Relaxed surfaces of Fe3Si (Pm-3n)

Miller indices refer to the conventional cell with roughly a = 4.5 Å. A slab's termination, or an adsorbate's site, needn't be the most stable one. Unless it was free, the lattice is the bulk crystal's, which may come from another functional.

A (100) slab with C added as an adsorbate (1 C, 24 Fe and 8 Si atoms, net moment 53.9 μB), relaxed in RPBE with the first 23 atoms held:
33
Lattice="6.4511 0 0 0 6.4511 0 0 0 23.2633" pbc="T T F"
Fe 1.613 1.613 5.911
Si 6.448 3.229 6.984
Si 3.229 6.448 6.984
Fe 5.685 0.846 7.136
Fe 3.991 2.38 7.136
Fe 2.38 3.991 7.136
Fe 0.846 5.685 7.136
Fe 4.838 4.838 7.879
Fe 1.613 1.613 8.151
Si 0.005 0.005 9.304
Fe 4.03 0.807 9.262
Fe 5.646 2.419 9.262
Si 3.221 3.221 9.304
Fe 0.807 4.03 9.262
Fe 2.419 5.646 9.262
Fe 4.838 4.838 10.266
Fe 1.613 1.613 10.497
Fe 5.644 0.805 11.501
Fe 4.032 2.421 11.501
Si 6.446 3.23 11.459
Fe 2.421 4.032 11.501
Fe 0.805 5.644 11.501
Si 3.23 6.446 11.459
Fe 4.863 4.813 12.616
Fe 1.618 1.608 12.878
Fe 5.627 2.441 13.624
Fe 0.784 4.049 13.624
Fe 4.047 0.83 13.686
Si 3.247 3.245 13.737
Fe 2.396 5.629 13.686
Si 6.431 6.43 13.737
Fe 4.697 4.98 14.898
C 3.43 6.247 15.058

A (100) slab (24 Fe and 8 Si atoms, net moment 55.6 μB), relaxed in RPBE with the first 23 atoms held:
32
Lattice="6.4511 0 0 0 6.4511 0 0 0 23.2633" pbc="T T F"
Fe 1.613 1.613 5.911
Si 6.448 3.229 6.984
Si 3.229 6.448 6.984
Fe 5.685 0.846 7.136
Fe 3.991 2.38 7.136
Fe 2.38 3.991 7.136
Fe 0.846 5.685 7.136
Fe 4.838 4.838 7.879
Fe 1.613 1.613 8.151
Si 0.005 0.005 9.304
Fe 4.03 0.807 9.262
Fe 5.646 2.419 9.262
Si 3.221 3.221 9.304
Fe 0.807 4.03 9.262
Fe 2.419 5.646 9.262
Fe 4.838 4.838 10.266
Fe 1.613 1.613 10.497
Fe 5.644 0.805 11.501
Fe 4.032 2.421 11.501
Si 6.446 3.23 11.459
Fe 2.421 4.032 11.501
Fe 0.805 5.644 11.501
Si 3.23 6.446 11.459
Fe 4.846 4.831 12.626
Fe 1.606 1.619 12.888
Fe 4.063 0.774 13.623
Fe 5.61 2.454 13.631
Fe 0.771 4.067 13.631
Fe 2.451 5.614 13.623
Si 0.001 0.001 13.784
Si 3.225 3.224 13.784
Fe 4.701 4.976 14.86

A (100) slab with O added as an adsorbate (24 Fe, 1 O and 8 Si atoms, net moment 55.2 μB), relaxed in RPBE with the first 23 atoms held:
33
Lattice="6.4511 0 0 0 6.4511 0 0 0 23.2633" pbc="T T F"
Fe 1.613 1.613 5.911
Si 6.448 3.229 6.984
Si 3.229 6.448 6.984
Fe 5.685 0.846 7.136
Fe 3.991 2.38 7.136
Fe 2.38 3.991 7.136
Fe 0.846 5.685 7.136
Fe 4.838 4.838 7.879
Fe 1.613 1.613 8.151
Si 0.005 0.005 9.304
Fe 4.03 0.807 9.262
Fe 5.646 2.419 9.262
Si 3.221 3.221 9.304
Fe 0.807 4.03 9.262
Fe 2.419 5.646 9.262
Fe 4.838 4.838 10.266
Fe 1.613 1.613 10.497
Fe 5.644 0.805 11.501
Fe 4.032 2.421 11.501
Si 6.446 3.23 11.459
Fe 2.421 4.032 11.501
Fe 0.805 5.644 11.501
Si 3.23 6.446 11.459
Fe 4.82 4.857 12.615
Fe 1.623 1.602 12.868
Fe 4.06 0.782 13.624
Fe 2.443 5.616 13.624
Si 6.433 0.014 13.71
Fe 5.613 2.434 13.69
Si 3.212 3.244 13.71
Fe 0.791 4.063 13.69
Fe 4.884 4.793 14.903
O 6.216 3.461 15.152
